Relaxed structures from a DFT study of these cases:
- S in place of one Al atom in the top plane of the Al/Ni-terminated NiAl(110) surface
- S in place of one Al atom 2.1 Å below the Al/Ni-terminated NiAl(110) surface
- S in place of one Al atom 4.2 Å below the Al/Ni-terminated NiAl(110) surface

They can include metastable forms, forms that only their symmetry keeps from distorting, and reference structures, such as a clean host or a free molecule. Many lattices were held, and may come from another functional. Learned potentials proposed many of the starting structures, and made any amorphous part.

A slab (35 Al, 36 Ni and 1 S atoms), relaxed in rev-vdW-DF2 with the first 24 atoms held:
72
Lattice="8.6358 0 0 -2.8786 8.1419 0 0 0 23.7" pbc="T T F"
Ni 0 0 5.5
Al 6.237 0.678 5.5
Ni 3.838 1.357 5.5
Al 1.439 2.035 5.5
Ni -0.96 2.714 5.5
Al 5.277 3.392 5.5
Ni 2.879 4.071 5.5
Al 0.48 4.75 5.5
Ni -1.919 5.428 5.5
Al 4.318 6.106 5.5
Ni 1.919 6.785 5.5
Al -0.48 7.463 5.5
Al 4.318 0 7.535
Ni 1.919 0.678 7.535
Al -0.48 1.357 7.535
Ni 5.757 2.035 7.535
Al 3.358 2.714 7.535
Ni 0.959 3.392 7.535
Al -1.439 4.071 7.535
Ni 4.798 4.75 7.535
Al 2.399 5.428 7.535
Ni 0 6.106 7.535
Al -2.399 6.785 7.535
Ni 3.838 7.463 7.535
Ni 0.009 0.001 9.561
Al 6.24 0.675 9.569
Ni 3.847 1.349 9.566
Al 1.443 2.034 9.56
Ni -0.957 2.714 9.561
Al 5.276 3.388 9.559
Ni 2.871 4.078 9.562
Al 0.473 4.757 9.566
Ni 6.702 5.432 9.56
Al 4.311 6.115 9.565
Ni 1.915 6.789 9.581
Al -0.477 7.46 9.568
Ni 1.931 0.674 11.59
Al 8.153 1.356 11.595
Ni 5.748 2.025 11.595
Al 3.355 2.716 11.585
Ni 0.953 3.393 11.575
Al 7.192 4.074 11.586
Ni 4.793 4.752 11.565
Al 2.396 5.439 11.621
Ni -0.003 6.111 11.616
Al -2.399 6.792 11.603
Ni 3.839 7.47 11.619
Al 1.445 8.119 11.641
Ni 8.599 0.007 13.637
Ni 3.83 1.376 13.609
Al 1.417 2.043 13.596
Ni 7.648 2.72 13.602
Al 5.275 3.423 13.599
Ni 2.885 4.046 13.596
Al 0.495 4.722 13.619
Ni -1.875 5.448 13.615
Al 4.333 6.08 13.612
Al 6.212 0.688 13.654
Ni 1.945 6.719 13.74
Al -0.479 7.492 13.654
Ni 5.722 2.127 15.542
Ni 0.918 3.34 15.54
Ni 4.835 4.761 15.543
Ni 1.864 0.772 15.551
Ni 0.038 6.067 15.554
Ni 3.85 7.409 15.557
Al 3.324 2.804 15.746
Al 7.178 4.089 15.745
Al -2.356 6.81 15.724
Al 4.232 0.214 15.782
Al 8.102 1.368 15.75
S 2.113 6.266 16.343

A slab (35 Al, 36 Ni and 1 S atoms), relaxed in rev-vdW-DF2 with the first 24 atoms held:
72
Lattice="8.6358 0 0 -2.8786 8.1419 0 0 0 23.7" pbc="T T F"
Ni 0 0 5.5
Al 6.237 0.678 5.5
Ni 3.838 1.357 5.5
Al 1.439 2.035 5.5
Ni -0.96 2.714 5.5
Al 5.277 3.392 5.5
Ni 2.879 4.071 5.5
Al 0.48 4.75 5.5
Ni -1.919 5.428 5.5
Al 4.318 6.106 5.5
Ni 1.919 6.785 5.5
Al -0.48 7.463 5.5
Al 4.318 0 7.535
Ni 1.919 0.678 7.535
Al -0.48 1.357 7.535
Ni 5.757 2.035 7.535
Al 3.358 2.714 7.535
Ni 0.959 3.392 7.535
Al -1.439 4.071 7.535
Ni 4.798 4.75 7.535
Al 2.399 5.428 7.535
Ni 0 6.106 7.535
Al -2.399 6.785 7.535
Ni 3.838 7.463 7.535
Ni 0.004 0.004 9.557
Al 6.235 0.678 9.568
Ni 3.839 1.357 9.572
Al 1.442 2.036 9.568
Ni 7.673 2.71 9.556
Al 5.274 3.389 9.566
Ni 2.88 4.068 9.573
Al 0.482 4.749 9.564
Ni -1.919 5.429 9.555
Al 4.316 6.108 9.563
Ni 1.918 6.788 9.573
Al -0.475 7.467 9.567
Ni 1.939 0.69 11.604
Al -0.479 1.357 11.598
Ni 5.739 2.026 11.603
Al 3.353 2.737 11.626
Ni 0.954 3.388 11.595
Al 7.184 4.058 11.584
Ni 4.799 4.753 11.587
Al 2.4 5.427 11.607
Ni 0.002 6.104 11.592
Al -2.382 6.8 11.584
Ni 3.844 7.469 11.598
Al 1.446 8.122 11.627
Ni 0.019 0.016 13.624
Al 6.233 0.666 13.645
Ni 3.839 1.364 13.604
Al 1.444 2.05 13.642
Ni 7.658 2.698 13.622
Al 5.266 3.398 13.642
Al 0.423 4.719 13.582
Ni -1.915 5.43 13.596
Al 4.38 6.133 13.579
Al -0.462 7.464 13.646
Ni 2.855 4.15 13.726
Ni 1.947 6.703 13.715
Ni 1.912 0.695 15.568
Ni 5.765 2.033 15.567
Ni 0.973 3.43 15.57
Ni 4.748 4.792 15.561
Ni 0.064 6.061 15.56
Ni 3.824 7.409 15.568
Al 4.296 0.06 15.744
Al 7.152 4.075 15.739
S 2.405 5.452 15.675
Al -2.344 6.786 15.736
Al 8.155 1.357 15.753
Al 3.385 2.662 15.752

A slab (35 Al, 36 Ni and 1 S atoms), relaxed in rev-vdW-DF2 with the first 24 atoms held:
72
Lattice="8.6358 0 0 -2.8786 8.1419 0 0 0 23.7" pbc="T T F"
Ni 0 0 5.5
Al 6.237 0.678 5.5
Ni 3.838 1.357 5.5
Al 1.439 2.035 5.5
Ni -0.96 2.714 5.5
Al 5.277 3.392 5.5
Ni 2.879 4.071 5.5
Al 0.48 4.75 5.5
Ni -1.919 5.428 5.5
Al 4.318 6.106 5.5
Ni 1.919 6.785 5.5
Al -0.48 7.463 5.5
Al 4.318 0 7.535
Ni 1.919 0.678 7.535
Al -0.48 1.357 7.535
Ni 5.757 2.035 7.535
Al 3.358 2.714 7.535
Ni 0.959 3.392 7.535
Al -1.439 4.071 7.535
Ni 4.798 4.75 7.535
Al 2.399 5.428 7.535
Ni 0 6.106 7.535
Al -2.399 6.785 7.535
Ni 3.838 7.463 7.535
Ni -0.955 2.708 9.55
Ni 8.632 0 9.569
Al 6.233 0.679 9.552
Ni 3.83 1.347 9.562
Al 1.439 2.035 9.573
Al 5.277 3.393 9.568
Ni 2.874 4.077 9.55
Al 0.479 4.751 9.573
Ni -1.912 5.439 9.562
Al 4.321 6.106 9.552
Ni 1.923 6.785 9.569
Al -0.48 7.464 9.582
Ni 5.766 1.994 11.54
Ni 4.788 4.791 11.541
Al 4.308 0.007 11.621
Ni 1.9 0.69 11.621
Al -0.485 1.369 11.616
Al 3.373 2.722 11.591
Ni 0.959 3.393 11.598
Al 7.181 4.064 11.59
Al 2.402 5.417 11.616
Ni 0.017 6.096 11.621
Al -2.39 6.779 11.621
Ni 3.837 7.464 11.562
Ni 0.016 0.014 13.633
Al 6.247 0.634 13.602
Al 4.302 6.152 13.602
Ni 1.897 6.772 13.633
Al -0.483 7.464 13.646
Ni 3.874 1.424 13.657
Al 1.429 2.057 13.652
Ni 7.608 2.733 13.652
Ni 2.941 4.053 13.653
Al 0.485 4.729 13.652
Ni 6.674 5.36 13.656
S 5.275 3.394 14.066
Ni 1.915 0.68 15.576
Ni 5.789 1.926 15.585
Ni 0.955 3.393 15.606
Ni 4.757 4.86 15.586
Ni -0.004 6.105 15.576
Ni 3.834 7.463 15.577
Al -0.467 1.351 15.787
Al 2.376 5.435 15.788
Al -2.387 6.806 15.783
Al 1.42 8.121 15.783
Al 3.295 2.697 15.902
Al -1.385 4.089 15.903

A slab (35 Al, 36 Ni and 1 S atoms), relaxed in rev-vdW-DF2 with the first 24 atoms held:
72
Lattice="8.6358 0 0 -2.8786 8.1419 0 0 0 23.7" pbc="T T F"
Ni 0 0 5.5
Al 6.237 0.678 5.5
Ni 3.838 1.357 5.5
Al 1.439 2.035 5.5
Ni -0.96 2.714 5.5
Al 5.277 3.392 5.5
Ni 2.879 4.071 5.5
Al 0.48 4.75 5.5
Ni -1.919 5.428 5.5
Al 4.318 6.106 5.5
Ni 1.919 6.785 5.5
Al -0.48 7.463 5.5
Al 4.318 0 7.535
Ni 1.919 0.678 7.535
Al -0.48 1.357 7.535
Ni 5.757 2.035 7.535
Al 3.358 2.714 7.535
Ni 0.959 3.392 7.535
Al -1.439 4.071 7.535
Ni 4.798 4.75 7.535
Al 2.399 5.428 7.535
Ni 0 6.106 7.535
Al -2.399 6.785 7.535
Ni 3.838 7.463 7.535
Ni 3.848 1.328 9.523
Ni 2.869 4.1 9.522
Al 6.237 0.68 9.577
Al 1.432 2.032 9.551
Ni -0.958 2.714 9.567
Al 5.279 3.395 9.567
Al 0.48 4.749 9.579
Ni -1.907 5.43 9.571
Al 4.323 6.105 9.579
Ni 1.919 6.784 9.556
Al -0.483 7.464 9.58
Ni 5.747 8.141 9.572
Ni 1.931 0.696 11.623
Al -0.481 1.361 11.613
Ni 5.772 2.036 11.62
Ni 0.974 3.385 11.622
Al -1.43 4.068 11.612
Ni 4.81 4.76 11.622
Al 2.397 5.455 11.595
Ni 0 6.106 11.627
Al -2.391 6.789 11.609
Ni 3.853 7.467 11.624
Al 1.458 8.118 11.595
S 3.277 2.682 11.79
Ni 3.836 1.375 13.615
Ni -0.955 2.714 13.647
Ni 2.889 4.053 13.614
Ni -1.911 5.44 13.635
Ni 1.92 6.784 13.629
Ni 5.754 8.131 13.636
Al 6.237 0.68 13.661
Al 1.394 2.016 13.711
Al 5.323 3.41 13.688
Al 0.484 4.749 13.664
Al 4.318 6.102 13.661
Al -0.476 7.468 13.663
Ni 1.923 0.669 15.607
Ni 5.764 2.036 15.599
Ni 0.955 3.398 15.607
Ni 4.799 4.752 15.6
Ni 0.007 6.109 15.589
Ni 3.836 7.461 15.586
Al 4.323 0.007 15.769
Al 8.151 1.347 15.806
Al 3.36 2.713 15.796
Al -1.433 4.081 15.8
Al 2.401 5.423 15.768
Al -2.397 6.783 15.791
